Relaxed surfaces of RhVO4 (Cmcm)

Miller indices refer to the conventional cell with roughly a = 5.6 Å, b = 8.4 Å, c = 6.2 Å. A slab's termination, or an adsorbate's site, needn't be the most stable one. Unless it was free, the lattice is the bulk crystal's, which may come from another functional.

A (011) slab with OH added as an adsorbate (1 H, 25 O, 6 Rh and 6 V atoms, net moment 1 μB), relaxed in r2SCAN+U with the first 9 atoms held:
38
Lattice="5.5555 0 0 0 10.4162 0 0 0 21.8262" pbc="T T F"
O 0.007 6.594 6.047
O 0 1.549 6.055
O 1.401 9.124 6.136
O 4.154 9.125 6.14
V 0 8.269 6.647
Rh 5.55 5.055 7.19
Rh 2.776 10.025 7.185
V 5.554 1.634 7.644
O 5.543 3.267 8.101
O 1.492 0.79 8.273
O 4.044 0.802 8.26
O 5.551 8.184 8.312
O 2.777 8.695 8.54
O 1.319 5.714 8.554
O 4.216 5.71 8.557
O 2.769 3.258 8.679
V 2.767 4.841 9.155
Rh 2.774 1.546 9.662
Rh 5.544 6.766 9.681
V 2.772 8.657 10.216
O 2.775 10.252 10.652
O 2.765 4.823 10.835
O 1.274 7.829 10.805
O 4.256 7.824 10.806
O 5.545 5.302 10.997
O 1.515 2.294 11.081
O 4.052 2.308 11.056
O 0.004 10.286 11.323
V 5.549 1.5 11.717
Rh 2.774 3.47 12.169
Rh 0.005 8.54 12.264
V 5.546 5.211 12.662
O 1.399 4.298 13.183
O 4.121 4.318 13.19
O 5.547 6.805 13.212
O 5.541 1.633 13.314
O 0.08 9.342 13.922
H 0.09 10.324 13.86

A (011) slab with OH added as an adsorbate (1 H, 25 O, 6 Rh and 6 V atoms, net moment 1 μB), relaxed in r2SCAN+U with the first 9 atoms held:
38
Lattice="5.5555 0 0 0 10.4162 0 0 0 21.8262" pbc="T T F"
O 0.007 6.594 6.047
O 0 1.549 6.055
O 1.401 9.124 6.136
O 4.154 9.125 6.14
V 0 8.269 6.647
Rh 5.55 5.055 7.19
Rh 2.776 10.025 7.185
V 5.554 1.634 7.644
O 5.543 3.267 8.101
O 1.491 0.789 8.274
O 4.043 0.803 8.26
O 5.555 8.183 8.312
O 2.78 8.695 8.541
O 1.321 5.713 8.552
O 4.218 5.71 8.557
O 2.769 3.258 8.68
V 2.768 4.841 9.156
Rh 2.773 1.545 9.662
Rh 5.549 6.766 9.681
V 2.776 8.657 10.216
O 2.77 10.251 10.652
O 2.765 4.823 10.834
O 1.282 7.827 10.801
O 4.266 7.827 10.808
O 5.548 5.301 10.995
O 1.515 2.293 11.084
O 4.053 2.311 11.051
O 5.553 10.289 11.323
V 5.546 1.503 11.716
Rh 2.776 3.47 12.169
Rh 0 8.542 12.264
V 5.549 5.211 12.66
O 1.399 4.298 13.182
O 4.122 4.323 13.188
O 5.549 6.806 13.208
O 5.52 1.631 13.314
O 5.526 9.345 13.922
H 5.519 10.328 13.858

A (011) slab with O added as an adsorbate (25 O, 6 Rh and 6 V atoms), relaxed in r2SCAN+U with the first 9 atoms held:
37
Lattice="5.5555 0 0 0 10.4162 0 0 0 21.8262" pbc="T T F"
O 0.007 6.594 6.047
O 0 1.549 6.055
O 1.401 9.124 6.136
O 4.154 9.125 6.14
V 0 8.269 6.647
Rh 5.55 5.055 7.19
Rh 2.776 10.025 7.185
V 5.554 1.634 7.644
O 5.543 3.267 8.101
O 1.489 0.778 8.259
O 4.052 0.789 8.259
O 5.551 8.186 8.317
O 1.308 5.684 8.51
O 4.25 5.68 8.523
O 2.776 8.697 8.544
O 2.771 3.22 8.637
V 2.774 4.799 9.107
Rh 2.772 1.529 9.639
Rh 0.003 6.762 9.675
V 2.772 8.651 10.215
O 2.759 10.244 10.64
O 2.765 4.778 10.776
O 1.279 7.829 10.808
O 4.281 7.808 10.812
O 1.507 2.282 11.031
O 4.057 2.303 11.001
O 5.551 5.261 10.958
O 5.528 10.238 11.282
V 5.544 1.47 11.658
Rh 2.777 3.437 12.118
Rh 5.497 8.509 12.331
V 5.55 5.144 12.627
O 5.516 1.64 13.233
O 1.395 4.275 13.163
O 4.132 4.312 13.166
O 0.006 6.777 13.166
O 5.297 9.452 13.697

A (011) slab with O added as an adsorbate (25 O, 6 Rh and 6 V atoms, net moment 2 μB), relaxed in r2SCAN+U with the first 9 atoms held:
37
Lattice="5.5555 0 0 0 10.4162 0 0 0 21.8262" pbc="T T F"
O 0.007 6.594 6.047
O 0 1.549 6.055
O 1.401 9.124 6.136
O 4.154 9.125 6.14
V 0 8.269 6.647
Rh 5.55 5.055 7.19
Rh 2.776 10.025 7.185
V 5.554 1.634 7.644
O 5.543 3.267 8.101
O 1.497 0.793 8.273
O 4.045 0.797 8.255
O 5.529 8.167 8.313
O 2.726 8.667 8.504
O 1.32 5.712 8.569
O 4.22 5.692 8.56
O 2.771 3.255 8.694
V 2.765 4.837 9.169
Rh 2.785 1.53 9.663
Rh 5.526 6.762 9.696
V 2.724 8.629 10.183
O 2.795 10.226 10.638
O 2.775 4.8 10.85
O 4.138 7.73 10.753
O 1.26 7.825 10.836
O 0.002 5.304 11.013
O 1.546 2.262 11.095
O 4.062 2.272 11.061
O 0.028 10.237 11.327
V 0.017 1.455 11.728
Rh 2.81 3.433 12.171
Rh 5.494 8.517 12.337
V 0.038 5.185 12.676
O 1.426 4.233 13.183
O 4.159 4.303 13.184
O 5.538 1.603 13.302
O 0.134 6.759 13.278
O 4.308 9.102 13.445

A (011) slab with O2H added as an adsorbate (1 H, 26 O, 6 Rh and 6 V atoms, net moment 1 μB), relaxed in r2SCAN+U with the first 9 atoms held:
39
Lattice="5.5555 0 0 0 10.4162 0 0 0 21.8262" pbc="T T F"
O 0.007 6.594 6.047
O 0 1.549 6.055
O 1.401 9.124 6.136
O 4.154 9.125 6.14
V 0 8.269 6.647
Rh 5.55 5.055 7.19
Rh 2.776 10.025 7.185
V 5.554 1.634 7.644
O 5.543 3.267 8.101
O 1.494 0.791 8.27
O 4.048 0.796 8.264
O 5.549 8.185 8.314
O 2.758 8.688 8.534
O 1.321 5.715 8.551
O 4.224 5.71 8.558
O 2.774 3.251 8.676
V 2.769 4.835 9.15
Rh 2.771 1.537 9.659
Rh 5.55 6.768 9.682
V 2.75 8.649 10.21
O 2.746 10.241 10.652
O 2.76 4.808 10.824
O 1.278 7.835 10.819
O 4.242 7.796 10.801
O 5.54 5.301 10.992
O 1.488 2.282 11.065
O 4.054 2.292 11.069
O 5.515 10.266 11.273
V 5.546 1.481 11.693
Rh 2.759 3.465 12.161
Rh 5.432 8.545 12.254
V 5.532 5.213 12.655
O 1.381 4.344 13.187
O 4.115 4.349 13.188
O 5.521 6.858 13.19
O 0.048 1.563 13.309
O 4.373 9.3 13.641
H 0.214 0.131 13.91
O 0.124 9.548 14.113

A (011) slab with OH added as an adsorbate (1 H, 25 O, 6 Rh and 6 V atoms, net moment 1 μB), relaxed in r2SCAN+U with the first 9 atoms held:
38
Lattice="5.5555 0 0 0 10.4162 0 0 0 21.8262" pbc="T T F"
O 0.007 6.594 6.047
O 0 1.549 6.055
O 1.401 9.124 6.136
O 4.154 9.125 6.14
V 0 8.269 6.647
Rh 5.55 5.055 7.19
Rh 2.776 10.025 7.185
V 5.554 1.634 7.644
O 5.543 3.267 8.101
O 1.489 0.783 8.274
O 4.048 0.798 8.263
O 0 8.164 8.317
O 2.778 8.68 8.518
O 1.311 5.699 8.563
O 4.227 5.701 8.563
O 2.765 3.226 8.654
V 2.769 4.809 9.165
Rh 2.771 1.532 9.669
Rh 5.55 6.742 9.678
V 2.773 8.653 10.188
O 2.771 10.236 10.641
O 2.776 4.799 10.803
O 1.312 7.789 10.806
O 4.234 7.787 10.807
O 5.54 5.315 11.031
O 1.48 2.252 11.086
O 4.07 2.288 11.05
O 5.551 10.186 11.247
V 5.551 1.408 11.7
Rh 2.794 3.336 12.228
Rh 5.544 8.438 12.178
V 0.012 5.192 12.691
O 4.213 4.292 13.221
O 1.476 4.404 13.155
O 5.509 1.492 13.288
O 5.52 6.879 13.278
O 2.803 1.967 13.495
H 3.626 2.084 14.005

A (011) slab with O added as an adsorbate (25 O, 6 Rh and 6 V atoms), relaxed in r2SCAN+U with the first 9 atoms held:
37
Lattice="5.5555 0 0 0 10.4162 0 0 0 21.8262" pbc="T T F"
O 0.007 6.594 6.047
O 0 1.549 6.055
O 1.401 9.124 6.136
O 4.154 9.125 6.14
V 0 8.269 6.647
Rh 5.55 5.055 7.19
Rh 2.776 10.025 7.185
V 5.554 1.634 7.644
O 5.543 3.267 8.101
O 1.489 0.778 8.268
O 4.056 0.785 8.266
O 5.553 8.162 8.321
O 1.3 5.671 8.524
O 4.245 5.666 8.529
O 2.778 8.695 8.532
O 2.769 3.195 8.619
V 2.77 4.773 9.137
Rh 2.773 1.531 9.654
Rh 5.55 6.72 9.659
V 2.773 8.669 10.199
O 2.768 10.248 10.651
O 2.769 4.771 10.766
O 1.298 7.782 10.802
O 4.244 7.778 10.806
O 1.466 2.282 11.027
O 4.075 2.29 11.027
O 5.546 5.277 10.992
O 5.552 10.171 11.178
V 5.547 1.387 11.653
Rh 5.549 8.412 12.117
Rh 2.769 3.255 12.273
V 5.546 5.172 12.659
O 1.418 4.333 13.143
O 4.123 4.33 13.148
O 5.55 1.447 13.232
O 5.538 6.831 13.239
O 2.772 1.918 13.367

A (011) slab with O added as an adsorbate (25 O, 6 Rh and 6 V atoms, net moment 2 μB), relaxed in r2SCAN+U with the first 9 atoms held:
37
Lattice="5.5555 0 0 0 10.4162 0 0 0 21.8262" pbc="T T F"
O 0.007 6.594 6.047
O 0 1.549 6.055
O 1.401 9.124 6.136
O 4.154 9.125 6.14
V 0 8.269 6.647
Rh 5.55 5.055 7.19
Rh 2.776 10.025 7.185
V 5.554 1.634 7.644
O 5.543 3.267 8.101
O 1.49 0.785 8.273
O 4.05 0.795 8.263
O 5.554 8.163 8.317
O 2.776 8.681 8.522
O 1.311 5.698 8.564
O 4.225 5.696 8.57
O 2.77 3.227 8.655
V 2.767 4.808 9.177
Rh 2.772 1.534 9.666
Rh 5.548 6.74 9.679
V 2.772 8.655 10.192
O 2.769 10.239 10.648
O 2.766 4.796 10.813
O 1.31 7.789 10.805
O 4.232 7.787 10.808
O 5.545 5.317 11.032
O 1.476 2.271 11.067
O 4.066 2.279 11.066
O 5.548 10.177 11.216
V 5.546 1.397 11.686
Rh 5.548 8.442 12.171
Rh 2.768 3.295 12.273
V 5.544 5.202 12.694
O 1.398 4.364 13.189
O 4.131 4.37 13.189
O 5.547 1.454 13.266
O 5.545 6.893 13.279
O 2.77 2.029 13.453

A (011) slab with O2H added as an adsorbate (1 H, 26 O, 6 Rh and 6 V atoms, net moment 1 μB), relaxed in r2SCAN+U with the first 9 atoms held:
39
Lattice="5.5555 0 0 0 10.4162 0 0 0 21.8262" pbc="T T F"
O 0.007 6.594 6.047
O 0 1.549 6.055
O 1.401 9.124 6.136
O 4.154 9.125 6.14
V 0 8.269 6.647
Rh 5.55 5.055 7.19
Rh 2.776 10.025 7.185
V 5.554 1.634 7.644
O 5.543 3.267 8.101
O 1.488 0.782 8.274
O 4.046 0.799 8.263
O 5.555 8.164 8.317
O 2.78 8.679 8.518
O 1.315 5.697 8.564
O 4.227 5.696 8.571
O 2.766 3.226 8.669
V 2.769 4.809 9.177
Rh 2.771 1.528 9.674
Rh 5.551 6.74 9.678
V 2.776 8.649 10.188
O 2.771 10.231 10.649
O 2.768 4.801 10.819
O 1.314 7.787 10.802
O 4.234 7.781 10.808
O 5.551 5.316 11.032
O 1.474 2.234 11.091
O 4.07 2.273 11.067
O 5.545 10.183 11.222
V 5.54 1.394 11.706
Rh 2.761 3.344 12.24
Rh 5.55 8.44 12.173
V 5.549 5.203 12.694
O 1.4 4.348 13.195
O 4.155 4.363 13.194
O 5.545 1.43 13.305
O 5.546 6.902 13.291
O 2.864 1.926 13.457
O 3.238 2.302 14.735
H 4.085 1.817 14.813

A (011) slab with O2H added as an adsorbate (1 H, 26 O, 6 Rh and 6 V atoms, net moment 1 μB), relaxed in r2SCAN+U with the first 9 atoms held:
39
Lattice="5.5555 0 0 0 10.4162 0 0 0 21.8262" pbc="T T F"
O 0.007 6.594 6.047
O 0 1.549 6.055
O 1.401 9.124 6.136
O 4.154 9.125 6.14
V 0 8.269 6.647
Rh 5.55 5.055 7.19
Rh 2.776 10.025 7.185
V 5.554 1.634 7.644
O 5.543 3.267 8.101
O 1.49 0.785 8.272
O 4.051 0.793 8.264
O 5.553 8.165 8.317
O 2.78 8.682 8.521
O 1.308 5.704 8.563
O 4.223 5.697 8.577
O 2.772 3.231 8.659
V 2.762 4.811 9.175
Rh 2.773 1.531 9.664
Rh 5.546 6.744 9.682
V 2.775 8.655 10.192
O 2.769 10.239 10.649
O 2.738 4.793 10.818
O 1.31 7.795 10.802
O 4.234 7.794 10.815
O 5.539 5.318 11.034
O 1.471 2.263 11.051
O 4.062 2.266 11.073
O 5.55 10.203 11.271
V 5.541 1.43 11.691
Rh 2.733 3.349 12.227
Rh -0.001 8.441 12.191
V 5.51 5.203 12.697
O 1.303 4.284 13.23
O 4.066 4.437 13.184
O 0.003 1.567 13.289
O 0.008 6.902 13.293
O 2.931 2.031 13.592
H 1.223 2.299 14.31
O 2.116 2.033 14.667

A (011) slab with O2H added as an adsorbate (1 H, 26 O, 6 Rh and 6 V atoms, net moment 1 μB), relaxed in r2SCAN+U with the first 9 atoms held:
39
Lattice="5.5555 0 0 0 10.4162 0 0 0 21.8262" pbc="T T F"
O 0.007 6.594 6.047
O 0 1.549 6.055
O 1.401 9.124 6.136
O 4.154 9.125 6.14
V 0 8.269 6.647
Rh 5.55 5.055 7.19
Rh 2.776 10.025 7.185
V 5.554 1.634 7.644
O 5.543 3.267 8.101
O 1.49 0.784 8.272
O 4.049 0.796 8.261
O 5.555 8.159 8.318
O 2.778 8.683 8.522
O 1.306 5.702 8.563
O 4.225 5.702 8.565
O 2.769 3.23 8.657
V 2.765 4.814 9.162
Rh 2.774 1.535 9.669
Rh 5.545 6.741 9.684
V 2.772 8.658 10.192
O 2.773 10.241 10.646
O 2.765 4.811 10.803
O 1.308 7.791 10.81
O 4.232 7.792 10.814
O 5.528 5.313 11.046
O 1.492 2.262 11.081
O 4.069 2.282 11.059
O 5.553 10.193 11.205
V 5.551 1.414 11.679
Rh 2.783 3.382 12.209
Rh 5.549 8.464 12.164
V 0.01 5.227 12.709
O 1.428 4.422 13.198
O 5.549 1.475 13.265
O 4.172 4.338 13.278
O 5.554 6.907 13.285
O 2.762 2.065 13.598
H 3.722 3.362 14.506
O 3.232 2.516 14.775

A (011) slab (24 O, 6 Rh and 6 V atoms), relaxed in r2SCAN+U with the first 9 atoms held:
36
Lattice="5.5555 0 0 0 10.4162 0 0 0 21.8262" pbc="T T F"
O 0.007 6.594 6.047
O 0 1.549 6.055
O 1.401 9.124 6.136
O 4.154 9.125 6.14
V 0 8.269 6.647
Rh 5.55 5.055 7.19
Rh 2.776 10.025 7.185
V 5.554 1.634 7.644
O 5.543 3.267 8.101
O 1.488 0.777 8.268
O 4.055 0.786 8.265
O 5.552 8.16 8.319
O 1.303 5.671 8.528
O 4.242 5.664 8.532
O 2.778 8.696 8.535
O 2.767 3.206 8.658
V 2.77 4.783 9.13
Rh 2.772 1.517 9.665
Rh 5.549 6.726 9.666
V 2.774 8.666 10.202
O 2.775 10.244 10.669
O 2.764 4.754 10.798
O 1.3 7.787 10.801
O 4.24 7.78 10.806
O 5.548 5.291 11.014
O 1.49 2.247 11.065
O 4.056 2.258 11.064
O 0.001 10.185 11.233
V 5.547 1.402 11.688
Rh 2.768 3.425 12.147
Rh 5.549 8.396 12.143
V 5.544 5.18 12.685
O 1.39 4.323 13.193
O 4.142 4.327 13.195
O 5.544 1.485 13.277
O 5.54 6.856 13.282
